Relaxed structures from a DFT study of one HCl molecule in hydrogenated amorphous silicon, with 10% H (modelled as H12Si108)

They can include metastable forms, forms that only their symmetry keeps from distorting, and reference structures, such as a clean host or a free molecule. Many lattices were held, and may come from another functional. Learned potentials proposed many of the starting structures, and made any amorphous part.

A cell of the film with one added HCl (1 Cl, 13 H and 108 Si atoms), relaxed in r2SCAN+rVV10:
122
Lattice="13.5731 0.2809 -0.1255 0.2768 13.2642 -0.0296 -0.1275 -0.0315 12.9481" pbc="T T T"
Si 0.348 1.555 0.024
Si 2.927 10.119 0.028
Si 12.751 11.511 -0.038
H 11.315 1.005 0.096
H 12.359 10.083 0.09
Si 1.531 3.496 0.285
Si 7.268 3.366 0.401
Si 10.775 2.318 0.548
H 12.46 7.904 0.511
H 11.877 3.312 0.635
Si 8.74 8.687 1.002
Si 0.274 7.323 1.096
Si 6.821 7.282 1.082
Si 9.025 12.715 1.115
Si 3.374 2.316 1.209
Si 7.134 1.152 1.315
Si 7.625 10.772 1.294
Si 0.863 5.162 1.792
Si 3.115 5.791 1.816
H 11.9 5.919 1.78
Si 7.417 5.122 1.898
Si 2.913 11.333 2.08
Si 12.767 12.324 2.163
Si 0.17 0.784 2.317
Si 2.576 0.463 2.442
H 11.391 9.565 2.387
Si 10.326 8.573 2.743
Si 10.405 1.96 2.779
Si 3.925 3.917 2.871
Si 1.077 8.513 2.944
Si 10.519 12.883 2.86
Si 11.162 6.392 2.982
Si 5.682 8.085 3.028
Si 3.335 7.641 3.174
Si 0.903 10.796 3.259
Si 9.267 5.203 3.38
Si 6.527 10.253 3.351
Si 6.514 0.77 3.54
Si 12.562 2.475 3.671
Si 5.96 4.585 3.655
Si 4.425 11.065 3.835
Si 0.277 4.174 3.926
Si 4.305 0.112 4.11
Si 9.087 3.068 4.333
Si 8.757 12.837 4.501
Si 6.809 2.763 4.728
Si 2.517 4.079 4.79
Si 6.336 6.618 4.759
Si 12.567 6.111 4.852
Si 0.563 7.493 4.949
Si 9.548 8.896 4.947
Si 8.626 6.671 5.067
Si 2.668 6.524 5.166
Si 7.95 10.662 5.199
Si 1.174 11.094 5.61
Si 9.625 1.298 5.772
Si 11.984 1.56 5.798
Si 3.444 10.373 5.869
Cl 11.14 11.864 6.324
Si 4.424 0.678 6.37
H 12.019 10.823 6.393
Si 11.325 8.821 6.546
Si 0.133 9.128 6.546
Si 3.047 2.626 6.604
Si 3.543 8.107 6.643
Si 0.379 13.109 6.686
Si 5.574 7.155 6.855
Si 6.192 2.163 6.978
Si 11.646 6.551 6.997
Si 9.391 5.905 7.123
Si 6.849 10.765 7.353
Si 4.611 11.751 7.407
Si 8.396 1.797 7.695
Si 1.392 1.56 7.752
Si 11.564 2.664 7.859
Si 4.534 3.42 8.205
Si 9.528 3.798 8.224
Si 6.576 8.635 8.318
Si 8.688 7.65 8.539
Si 10.213 9.47 8.51
Si 4.804 5.724 8.561
Si 0.889 8.438 8.745
Si 8.635 11.251 8.82
Si 13.463 12.768 8.769
Si 3.171 7.58 8.889
Si -0.029 2.868 9.078
Si 12.791 7.109 9.059
Si 8.951 0.251 9.348
Si 3.317 11.57 9.399
Si 11.29 0.844 9.451
Si 1.693 0.234 9.613
Si 1.104 10.616 9.654
Si 0.282 4.947 10.075
Si 4.957 8.564 10.176
Si 6.356 5.583 10.406
Si 11.327 8.568 10.368
Si 3.948 2.937 10.507
Si 9.76 4.535 10.461
Si 8.507 6.485 10.523
Si 7.598 1.418 10.935
Si 12.513 2.227 10.914
H 12.336 9.453 11.011
Si 8.31 10.423 10.997
Si 6.164 3.398 11.165
Si 11.984 4.507 11.18
H 1.172 8.207 11.199
Si 2.289 4.503 11.322
Si 4.387 10.53 11.264
H 9.461 11.177 11.595
Si 9.293 8.341 11.684
Si 1.799 0.209 11.906
Si 1.133 11.296 11.931
Si 8.995 2.938 12.039
Si 5.443 7.032 11.964
H 11.612 12.138 12.033
Si 3.916 1.202 12.119
Si 6.439 11.192 12.189
Si 6.055 0.252 12.32
Si 3.32 6.254 12.508
H 11.948 5.09 12.556
Si 1.798 7.991 12.551
H 9.502 12.742 12.704

A cell of the film with one added HCl (1 Cl, 13 H and 108 Si atoms), relaxed in r2SCAN+rVV10:
122
Lattice="13.0923 -0.1068 0.4186 -0.1023 13.1515 -0.1951 0.4196 -0.1973 13.6696" pbc="T T T"
Si 6.383 7.095 0.1
Si 9.188 2.642 0.421
H 3.437 3.309 0.356
Si 2.069 5.998 0.366
H 6.925 0.451 0.453
Si 12.294 4.693 0.595
Si 4.512 8.483 0.644
Si 8.836 10.151 0.563
Si 4.947 10.778 0.659
Si 9.521 12.302 1.123
Si 11.365 2.685 1.376
Si 3.562 4.373 1.389
Si 5.875 5.048 1.354
Si 0.154 6.329 1.707
Si 3.105 11.762 1.712
Si 11.781 12.342 1.73
Si 6.844 10.589 1.841
Si 7.857 3.863 1.892
Si 9.3 5.774 2.035
Si 7.813 7.527 1.983
Si 12.924 10.195 1.95
Si 9.67 8.934 2.344
Si 11.886 8.192 2.611
Si 4.315 7.932 2.925
Si 8.078 12.168 2.912
Si 3.315 0.648 3.148
Si 1.465 10.793 3.124
Si 6.109 6.502 3.177
Si 2.815 3.043 3.311
Si 11.685 2.561 3.711
Si 5.846 9.506 3.719
Si 0.772 5.997 3.978
Si 1.216 12.977 3.97
Si 12.136 0.235 4.052
Si 7.793 2.944 4.081
Si 9.272 10.532 4.076
Si 0.6 3.629 4.221
Si 10.021 5.996 4.351
Si 7.363 0.669 4.5
Si 2.743 7.35 4.564
Si 5.044 0.149 4.812
Si 11.976 7.287 4.795
Si 9.919 3.713 4.866
Si 1.597 9.348 4.989
Si 7.717 9.178 5.172
Si 4.918 11.03 5.269
Si 10.639 12.05 5.255
Si 3.829 3.332 5.415
Si 6.194 3.824 5.544
Si 6.36 6.115 5.465
Si 8.506 7.102 5.878
Si 1.983 12.81 6.152
Si 8.788 0.054 6.289
Si 4.307 6.857 6.416
Si 2.878 10.676 6.375
Si 3.886 1.224 6.521
Si 12.662 8.76 6.518
Si 6.424 10.178 6.832
Si 12.925 3.353 6.939
Si 11.631 10.879 7.043
Si 10.562 3.533 7.093
Si 3.135 4.889 7.061
Si 8.978 1.913 7.699
Si 6.954 3.22 7.68
Si 7.913 11.687 7.697
Si 0.885 5.231 7.77
Si 13.221 12.457 7.891
Si 5.446 8.351 7.992
Si 9.225 7.906 8.115
Si 9.667 10.265 8.263
Si 13.075 1.573 8.444
Si 5.164 1.899 8.379
Si 13.02 7.266 8.389
Si 2.465 10.181 8.684
H 4.572 6.207 8.809
Si 3.629 3.543 8.932
H 7.495 12.524 8.851
Si 10.311 4.714 9.129
Si 7.244 7.259 9.239
H 5.469 0.897 9.425
H 5.322 12.061 9.366
Si 1.655 2.442 9.478
Si 6.827 4.93 9.457
Si 10.924 6.919 9.468
Si 1.063 11.879 9.476
Si 1.349 8.278 9.606
Si 4.308 9.294 9.756
Si 9.215 1.582 9.979
Si 0.756 4.505 10.145
Si 4.506 5.41 10.091
Si 11.551 1.557 10.207
Si 5.633 11.051 10.412
H 3.693 0.317 10.486
Si 8.611 3.873 10.526
H 7.104 10.811 10.457
Si 10.008 10.768 10.518
Si 2.236 0.566 10.696
Si 11.631 3.755 10.823
Si 3.324 7.437 10.811
Si 12.29 11.052 11.099
Si 9.402 -0.217 11.501
Si 7.332 7.883 11.602
H 5.999 3.606 11.704
H 6.268 8.928 11.764
Si 13.057 8.961 11.836
Si 11.122 7.543 11.896
Si 11.726 0.041 12.042
Si 9.34 9.061 12.052
Cl 5.881 2.398 12.161
Si 9.919 4.063 12.435
Si 1.48 4.466 12.399
Si 4.826 11.769 12.442
H 2.127 3.121 12.47
H 5.24 0.042 12.945
Si 1.934 0.55 12.982
Si 3.039 7.832 13.098
Si 1.403 9.535 13.226
Si 2.605 11.558 13.188
Si 8.758 0.333 13.633
Si 10.883 5.806 13.599
H 2.933 1.375 13.723
Si 12.816 0.649 14.02

A cell of the film with one added HCl (1 Cl, 13 H and 108 Si atoms), relaxed in r2SCAN+rVV10:
122
Lattice="13.0923 -0.1068 0.4186 -0.1023 13.1515 -0.1951 0.4196 -0.1973 13.6696" pbc="T T T"
Si 6.387 7.134 0.107
H 7.06 0.114 0.251
H 3.462 3.363 0.294
H 5.068 0.986 0.413
Si 9.159 2.617 0.427
Si 2.062 6.016 0.378
Si 12.281 4.689 0.601
Si 4.516 8.522 0.649
Si 8.837 10.145 0.567
Si 4.936 10.832 0.681
Si 9.568 12.277 1.133
Si 5.879 5.087 1.342
Si 11.344 2.68 1.377
Si 3.57 4.39 1.37
Cl 5.513 1.616 1.477
Si 0.139 6.329 1.71
Si 3.082 11.781 1.745
Si 11.812 12.335 1.744
Si 6.846 10.613 1.839
Si 7.862 3.89 1.892
Si 9.307 5.785 2.04
Si 7.817 7.537 1.994
Si 12.932 10.188 1.966
Si 9.665 8.942 2.36
Si 11.877 8.194 2.621
Si 4.312 7.955 2.926
Si 8.085 12.194 2.902
Si 3.227 0.641 3.206
Si 6.105 6.522 3.178
Si 1.45 10.797 3.155
Si 2.786 3.038 3.305
Si 11.673 2.566 3.714
Si 5.842 9.528 3.72
Si 0.763 6.004 3.98
Si 1.156 12.965 4.024
Si 12.106 0.238 4.067
Si 7.783 2.955 4.083
Si 9.257 10.547 4.079
Si 0.589 3.639 4.219
Si 10.019 6.005 4.355
Si 7.345 0.676 4.502
Si 2.741 7.351 4.561
Si 5.02 0.149 4.826
Si 11.971 7.295 4.806
Si 9.91 3.722 4.87
Si 1.595 9.342 5.005
Si 7.707 9.188 5.174
Si 4.915 11.035 5.282
Si 10.616 12.057 5.267
Si 3.813 3.327 5.415
Si 6.182 3.828 5.546
Si 6.353 6.119 5.461
Si 8.498 7.108 5.874
Si 1.973 12.8 6.186
Si 8.766 0.055 6.295
Si 4.301 6.857 6.414
Si 2.879 10.669 6.386
Si 3.875 1.222 6.545
Si 12.658 8.762 6.53
Si 6.418 10.174 6.845
Si 12.92 3.357 6.937
Si 11.627 10.883 7.045
Si 10.555 3.541 7.098
Si 3.131 4.891 7.06
Si 8.972 1.92 7.692
Si 6.949 3.233 7.684
Si 7.906 11.684 7.708
Si 0.881 5.231 7.773
Si 13.212 12.451 7.922
Si 5.447 8.338 7.994
Si 9.217 7.9 8.113
Si 9.664 10.256 8.253
Si 13.085 1.578 8.433
Si 5.164 1.914 8.395
Si 13.014 7.263 8.4
Si 2.473 10.169 8.691
H 4.533 6.218 8.823
Si 3.622 3.554 8.936
H 7.495 12.519 8.867
Si 10.283 4.705 9.148
Si 7.243 7.248 9.246
H 5.309 12.06 9.364
H 5.483 0.949 9.477
Si 1.653 2.446 9.482
Si 6.805 4.922 9.482
Si 10.913 6.911 9.472
Si 1.078 11.865 9.49
Si 1.353 8.268 9.616
Si 4.312 9.276 9.76
Si 9.227 1.585 9.966
Si 4.504 5.411 10.101
Si 11.569 1.584 10.197
Si 0.753 4.508 10.151
Si 5.631 11.042 10.399
H 3.69 0.325 10.493
Si 10.047 10.737 10.501
H 7.105 10.835 10.473
Si 8.578 3.857 10.552
Si 2.231 0.57 10.7
Si 11.628 3.772 10.834
Si 3.327 7.429 10.826
Si 12.315 11.03 11.106
Si 9.394 12.912 11.235
Si 7.336 7.896 11.602
H 6.282 8.951 11.761
Si 11.12 7.534 11.9
Si 13.064 8.942 11.852
Si 11.797 0.049 12.005
Si 9.348 9.061 12.053
Si 9.91 4.047 12.447
Si 1.471 4.484 12.409
Si 4.798 11.755 12.42
H 2.123 3.14 12.476
H 5.198 0.079 12.786
Si 1.937 0.565 12.989
Si 3.046 7.844 13.109
Si 1.404 9.532 13.239
Si 2.589 11.568 13.212
Si 8.875 0.256 13.556
Si 10.872 5.8 13.601
H 2.947 1.382 13.726
Si 12.818 0.652 14.026

A cell of the film with one added HCl (1 Cl, 13 H and 108 Si atoms), relaxed in r2SCAN+rVV10:
122
Lattice="13.5812 -0.2064 0.2481 -0.2071 13.0532 -0.1402 0.2477 -0.1381 13.3765" pbc="T T T"
Si 1.185 11.132 0.078
Si 12.267 0.329 0.351
Si 8.391 11.325 0.639
Si 2.162 7.138 0.673
Si 4.768 9.824 0.867
H 5.706 4.173 1.027
H 2.17 3.41 1.088
H 10.526 5.136 1.066
Si 3.27 11.655 1.12
Si 4.063 0.874 1.258
Si 10.456 12.122 1.418
Si 0.076 1.053 1.905
Si 8.18 2.101 1.853
Si 2.16 2.171 1.927
Si 11.756 8.541 2.05
Si 3.863 8.004 2.087
Si 7.669 8.29 2.056
Si 6.724 10.52 2.063
Si 0.224 11.805 2.129
Si 0.353 7.561 2.295
Si 5.969 4.658 2.413
Si 10.136 5.233 2.504
Si 5.983 1.275 2.638
Si 11.721 10.761 2.839
Si 9.884 0.793 2.874
Si 5.804 6.92 2.851
Si 9.823 7.526 2.934
Si 8.175 4.114 3.089
Si 2.172 11.137 3.138
Si 11.973 1.818 3.527
Si 2.124 8.794 3.46
Si 6.265 12.283 3.561
Si 11.827 4.162 3.799
Si 4.978 3.11 3.871
Si 0.076 5.845 3.885
Si 2.665 2.998 4.062
Si 8.407 12.64 4.332
Si 2.334 5.322 4.439
Si 9.566 8.298 5.105
Si 11.497 11.508 5.055
Si 2.731 12.182 5.108
Si 5.883 6.482 5.188
Si 9.291 10.659 5.339
Si 8.574 4.476 5.463
Si 5.032 11.861 5.489
Si 12.078 0.765 5.618
Si 2.341 1.353 5.728
Si 2.51 8.615 5.786
Si 10.74 3.916 5.864
Si 5.423 4.194 5.932
Si 8.042 6.686 6.055
Si 12.92 6.671 6.126
Si 8.339 0.929 6.35
Si 11.522 8.446 6.437
Si 4.659 7.936 6.523
Si 12.858 10.421 6.536
Si 1.672 10.696 6.536
Si 5.712 9.95 6.642
Si 0.266 1.582 6.781
Si 10.416 1.844 6.829
Si 7.26 3.014 6.762
Si 2.031 5.25 6.798
Si 1.166 7.393 7.193
Si 7.935 10.288 7.249
Si 12.04 4.977 7.409
Si 0.345 3.842 7.552
Si 5.01 12.799 7.657
Si 3.486 1.251 7.751
Si 4.087 4.835 7.788
Si 8.139 12.444 7.979
Si 7.564 6.592 8.382
Si 12.182 11.497 8.509
Si 5.153 6.765 8.616
Si 4.669 10.676 8.634
Si 10.826 8.196 8.658
Si 2.333 10.772 8.803
Si 8.537 8.67 8.886
Si 7.16 2.629 9.093
Si 4.09 2.967 9.148
Si 10.141 12.53 9.076
Si 13.632 0.346 9.167
Si 10.464 1.867 9.217
Si 0.974 8.789 9.162
Si 11.193 6 9.321
Si 6.745 0.401 9.382
Si 2.265 0.147 9.454
H 5.719 3.222 9.566
Si 12.373 9.525 9.738
Si 0.275 3.992 9.888
Si 9.031 5.44 9.956
Si 12.43 1.981 10.434
Si 8.859 3.134 10.574
H 0.367 12.46 10.747
Si 5.725 10.48 10.76
Si 8.014 9.636 10.943
Si 3.188 1.803 11
Si 12.822 5.713 10.998
Si 4.705 6.893 11.021
Si 9.652 11.396 11.037
H 8.86 6.393 11.085
Si 1.069 7.433 11.056
Si 6.148 12.701 11.401
H 5.946 6.207 11.508
Si 1.874 3.674 11.558
Si 11.663 10.283 11.793
Si 2.722 5.896 11.884
Si 4.411 9.036 12.048
H 12.24 5.269 12.297
Si 13.428 11.723 12.285
Si 8.304 12.785 12.339
Si 4.934 1.273 12.46
H 5.774 2.517 12.48
H 11.349 7.26 12.523
Si 11.549 1.985 12.653
H 0.95 3.468 12.717
Si 2.045 8.88 12.675
Si 9.171 1.977 12.81
Si 11.074 8.543 13.227
Si 8.727 8.95 13.18
H 12.047 3.241 13.287
Cl 8.103 5.29 13.26
H 8.064 6.602 13.27

A cell of the film with one added HCl (1 Cl, 13 H and 108 Si atoms), relaxed in r2SCAN+rVV10:
122
Lattice="13.5812 -0.2064 0.2481 -0.2071 13.0532 -0.1402 0.2477 -0.1381 13.3765" pbc="T T T"
H 0.332 4.053 -0.029
Si 1.186 11.139 0.082
Si 12.269 0.345 0.347
Si 8.407 11.311 0.634
Si 2.152 7.158 0.728
H 5.909 4.344 0.899
Si 4.781 9.818 0.87
H 2.287 3.348 0.992
H 10.4 5.157 1.037
Si 3.281 11.64 1.116
Si 4.077 0.847 1.252
Cl 13.39 4.496 1.268
Si 10.46 12.137 1.416
Si 8.187 2.108 1.849
Si 0.074 1.087 1.898
Si 2.186 2.159 1.891
Si 7.683 8.287 2.033
Si 3.874 8.023 2.116
Si 11.757 8.557 2.074
Si 6.738 10.519 2.059
Si 0.225 11.831 2.131
Si 6.02 4.717 2.348
Si 0.358 7.606 2.356
Si 10.106 5.259 2.502
Si 5.995 1.28 2.622
Si 11.723 10.782 2.843
Si 9.888 0.804 2.877
Si 5.828 6.952 2.87
Si 9.815 7.545 2.955
Si 8.173 4.125 3.087
Si 2.177 11.157 3.138
Si 11.969 1.848 3.535
Si 2.137 8.828 3.486
Si 6.268 12.285 3.553
Si 4.985 3.148 3.785
Si 11.789 4.191 3.838
Si 0.038 5.886 3.945
Si 2.669 3.028 4.013
Si 8.411 12.631 4.325
Si 2.303 5.34 4.433
Si 9.56 8.29 5.136
Si 11.492 11.514 5.06
Si 2.73 12.194 5.107
Si 5.898 6.493 5.207
Si 9.29 10.655 5.349
Si 8.541 4.474 5.465
Si 5.032 11.854 5.481
Si 12.072 0.771 5.612
Si 2.347 1.376 5.685
Si 2.51 8.62 5.803
Si 10.702 3.93 5.89
Si 5.417 4.195 5.883
Si 8.046 6.677 6.112
Si 12.894 6.682 6.194
Si 8.337 0.916 6.342
Si 4.657 7.932 6.543
Si 11.507 8.461 6.472
Si 12.854 10.425 6.539
Si 1.67 10.703 6.537
Si 5.712 9.944 6.636
Si 7.232 2.988 6.733
Si 0.27 1.593 6.757
Si 10.406 1.842 6.825
Si 2.013 5.248 6.793
Si 1.169 7.398 7.212
Si 7.93 10.285 7.258
Si 0.301 3.856 7.53
Si 11.975 4.991 7.459
Si 5.008 12.787 7.649
Si 3.488 1.249 7.706
Si 4.082 4.829 7.761
Si 8.135 12.442 7.981
Si 7.561 6.581 8.454
Si 12.186 11.494 8.512
Si 5.145 6.747 8.635
Si 4.674 10.662 8.63
Si 10.813 8.206 8.692
Si 2.34 10.763 8.8
Si 8.526 8.675 8.91
Si 13.647 0.341 9.137
Si 7.16 2.621 9.064
Si 4.15 2.947 9.097
Si 10.141 12.52 9.078
Si 10.469 1.853 9.205
Si 0.978 8.787 9.181
Si 2.279 0.131 9.414
Si 6.734 0.397 9.379
Si 11.141 6.016 9.399
H 5.763 3.275 9.543
Si 12.377 9.53 9.755
Si 0.258 3.993 9.858
Si 8.988 5.419 10.093
Si 12.441 1.958 10.404
Si 8.855 3.09 10.566
H 0.376 12.473 10.746
Si 5.723 10.461 10.76
Si 3.274 1.752 10.922
Si 12.828 5.714 11.011
Si 4.702 6.87 11.049
Si 8.016 9.629 10.969
Si 9.653 11.391 11.042
Si 1.073 7.429 11.076
Si 1.982 3.642 11.389
H 8.725 6.184 11.356
Si 6.149 12.68 11.394
H 5.943 6.187 11.545
Si 11.669 10.294 11.809
Si 2.715 5.889 11.923
Si 4.408 9.024 12.058
H 12.243 5.261 12.302
Si 13.437 11.738 12.285
Si 8.291 12.765 12.337
Si 4.954 1.256 12.46
H 5.79 2.502 12.474
H 1.066 3.156 12.497
H 11.397 7.272 12.54
Si 11.503 1.938 12.593
Si 2.045 8.877 12.695
Si 9.14 1.95 12.789
H 11.925 3.244 13.157
Si 11.087 8.548 13.243
Si 8.734 8.925 13.193

A cell of the film with one added HCl (1 Cl, 13 H and 108 Si atoms), relaxed in r2SCAN+rVV10:
122
Lattice="13.5812 -0.2064 0.2481 -0.2071 13.0532 -0.1402 0.2477 -0.1381 13.3765" pbc="T T T"
Si 1.234 11.141 0.077
Si 12.315 0.337 0.351
Si 8.442 11.337 0.637
Si 2.209 7.147 0.675
Si 4.822 9.834 0.869
H 5.843 4.232 1.004
H 2.219 3.418 1.086
H 10.571 5.138 1.081
Si 3.321 11.663 1.119
Si 4.112 0.882 1.257
Si 10.504 12.134 1.419
Si 0.125 1.062 1.903
Si 8.235 2.111 1.85
Si 2.208 2.18 1.926
Si 7.713 8.297 2.028
Si 11.799 8.548 2.049
Si 3.91 8.015 2.086
Si 6.779 10.531 2.07
Si 0.272 11.813 2.128
Si 0.399 7.571 2.294
Si 6.036 4.685 2.421
Si 10.186 5.245 2.524
Si 6.037 1.286 2.632
Si 11.768 10.77 2.837
Si 9.934 0.802 2.877
Si 5.857 6.944 2.852
Si 9.861 7.54 2.934
Si 8.231 4.116 3.101
Si 2.22 11.147 3.137
Si 12.023 1.826 3.527
Si 2.171 8.804 3.458
Si 6.313 12.295 3.56
Si 11.884 4.17 3.805
Si 5.029 3.121 3.852
Si 0.128 5.858 3.887
Si 2.715 3.011 4.058
Si 8.456 12.648 4.333
Si 2.384 5.333 4.441
Si 9.615 8.309 5.106
Si 11.546 11.515 5.054
Si 2.78 12.191 5.108
Si 5.934 6.497 5.185
Si 9.34 10.668 5.341
Si 8.627 4.484 5.472
Si 5.081 11.87 5.489
Si 12.132 0.771 5.617
Si 2.396 1.364 5.726
Si 2.559 8.623 5.785
Si 10.793 3.924 5.869
Si 5.475 4.204 5.919
Si 8.092 6.697 6.055
Si 12.969 6.68 6.129
Si 8.392 0.938 6.351
Si 11.57 8.454 6.438
Si 4.709 7.946 6.524
Si 12.906 10.428 6.535
Si 1.72 10.704 6.535
Si 5.761 9.96 6.642
Si 0.319 1.591 6.78
Si 10.469 1.849 6.829
Si 7.307 3.02 6.76
Si 2.081 5.259 6.798
Si 1.217 7.403 7.193
Si 7.984 10.297 7.251
Si 12.092 4.986 7.413
Si 0.396 3.85 7.554
Si 5.06 12.805 7.657
Si 3.537 1.259 7.751
Si 4.139 4.841 7.78
Si 8.188 12.453 7.98
Si 7.608 6.606 8.378
Si 12.23 11.505 8.508
Si 5.197 6.771 8.615
Si 4.718 10.682 8.635
Si 10.872 8.206 8.658
Si 2.382 10.779 8.802
Si 8.584 8.68 8.892
Si 7.207 2.635 9.092
Si 4.141 2.977 9.147
Si 10.189 12.534 9.078
Si 13.681 0.353 9.164
Si 10.514 1.87 9.216
Si 1.022 8.797 9.162
Si 11.24 6.011 9.323
Si 6.793 0.407 9.383
Si 2.314 0.155 9.453
H 5.771 3.233 9.569
Si 12.421 9.533 9.737
Si 0.323 4 9.889
Si 9.076 5.433 9.936
Si 12.48 1.988 10.432
Si 8.908 3.132 10.575
H 0.403 12.46 10.743
Si 5.774 10.487 10.76
Si 3.237 1.813 10.997
Si 12.872 5.723 10.998
Si 4.751 6.899 11.023
Si 8.059 9.637 10.953
Si 9.695 11.398 11.037
H 8.886 6.391 11.062
Si 1.118 7.444 11.057
Si 6.199 12.707 11.402
H 5.989 6.208 11.505
Si 1.921 3.681 11.56
Si 11.705 10.287 11.792
Si 2.768 5.904 11.885
Si 4.461 9.044 12.05
H 12.289 5.278 12.299
Si 13.471 11.726 12.285
Si 8.356 12.794 12.337
Si 4.982 1.279 12.458
H 5.821 2.524 12.479
H 11.376 7.264 12.531
Si 11.599 1.99 12.651
H 0.999 3.472 12.719
Si 2.095 8.888 12.676
Si 9.222 1.983 12.809
H 9.25 5.885 12.973
Si 11.105 8.557 13.232
Si 8.752 8.961 13.195
H 12.097 3.249 13.284
Cl 8.122 5.366 13.315

A cell of the film with one added HCl (1 Cl, 13 H and 108 Si atoms), relaxed in r2SCAN+rVV10:
122
Lattice="13.5812 -0.2064 0.2481 -0.2071 13.0532 -0.1402 0.2477 -0.1381 13.3765" pbc="T T T"
Si 1.162 11.168 0.059
Si 12.248 0.377 0.325
Si 8.385 11.34 0.608
Si 2.143 7.188 0.702
Si 4.756 9.858 0.843
H 5.885 4.376 0.872
H 2.207 3.423 1.012
Cl 13.375 4.518 1.105
H 12.148 4.95 1.095
H 10.441 5.204 1.068
Si 3.253 11.682 1.093
Si 4.043 0.896 1.219
Si 10.438 12.165 1.39
Si 8.162 2.13 1.814
Si 0.049 1.116 1.879
Si 2.148 2.204 1.878
Si 7.658 8.319 2.007
Si 6.714 10.551 2.032
Si 3.856 8.062 2.092
Si 11.742 8.587 2.051
Si 0.202 11.861 2.108
Si 5.995 4.75 2.321
Si 0.349 7.629 2.335
Si 10.083 5.3 2.538
Si 5.966 1.311 2.593
Si 5.807 6.985 2.846
Si 11.701 10.813 2.821
Si 9.862 0.83 2.851
Si 9.793 7.592 2.937
Si 8.146 4.142 3.058
Si 2.153 11.187 3.115
Si 11.942 1.873 3.513
Si 2.119 8.857 3.466
Si 6.241 12.315 3.525
Si 4.963 3.179 3.76
Si 11.784 4.215 3.843
Si 0.023 5.915 3.927
Si 2.648 3.054 4.002
Si 8.384 12.659 4.299
Si 2.286 5.365 4.422
Si 11.47 11.543 5.039
Si 9.539 8.325 5.121
Si 2.705 12.219 5.086
Si 5.878 6.524 5.182
Si 9.266 10.687 5.329
Si 8.523 4.502 5.441
Si 5.007 11.882 5.454
Si 12.05 0.799 5.592
Si 2.321 1.399 5.665
Si 2.488 8.645 5.784
Si 10.68 3.952 5.88
Si 5.394 4.229 5.857
Si 8.025 6.705 6.088
Si 12.877 6.707 6.177
Si 8.31 0.942 6.316
Si 11.489 8.488 6.449
Si 4.635 7.958 6.521
Si 12.834 10.451 6.516
Si 1.648 10.727 6.518
Si 5.688 9.972 6.609
Si 0.247 1.624 6.738
Si 7.208 3.016 6.703
Si 10.379 1.863 6.804
Si 1.99 5.273 6.78
Si 1.149 7.425 7.197
Si 7.904 10.314 7.234
Si 11.957 5.017 7.442
Si 0.281 3.882 7.528
Si 4.981 12.807 7.625
Si 3.465 1.273 7.68
Si 4.064 4.856 7.736
Si 8.108 12.47 7.959
Si 7.537 6.608 8.43
Si 12.166 11.519 8.489
Si 5.12 6.775 8.614
Si 4.648 10.683 8.606
Si 10.789 8.236 8.667
Si 2.316 10.791 8.782
Si 8.502 8.702 8.884
Si 7.135 2.648 9.034
Si 13.63 0.364 9.114
Si 4.14 2.972 9.063
Si 10.117 12.542 9.051
Si 10.445 1.874 9.179
Si 0.957 8.81 9.168
Si 2.264 0.163 9.398
Si 6.704 0.423 9.356
Si 11.114 6.047 9.37
H 5.75 3.311 9.514
Si 12.355 9.555 9.733
Si 0.244 4.008 9.862
Si 8.965 5.444 10.066
Si 12.416 1.977 10.372
Si 8.831 3.113 10.534
Si 5.697 10.482 10.735
H 0.356 12.505 10.724
Si 3.258 1.804 10.888
Si 7.992 9.653 10.944
Si 12.798 5.737 10.977
Si 4.667 6.888 11.03
Si 9.628 11.415 11.016
Si 1.049 7.445 11.062
H 8.699 6.205 11.331
Si 1.918 3.636 11.444
Si 6.118 12.701 11.37
H 5.915 6.213 11.521
Si 11.647 10.325 11.784
Si 2.685 5.892 11.906
Si 4.381 9.047 12.034
H 12.161 5.303 12.248
Si 13.414 11.77 12.262
Si 8.26 12.786 12.308
Si 4.929 1.288 12.426
H 5.782 2.523 12.446
H 1.053 3.16 12.548
H 11.375 7.306 12.522
Si 11.469 1.946 12.55
Si 2.019 8.905 12.674
Si 9.11 1.968 12.754
H 11.879 3.266 13.078
Si 11.065 8.583 13.222
Si 8.711 8.954 13.168
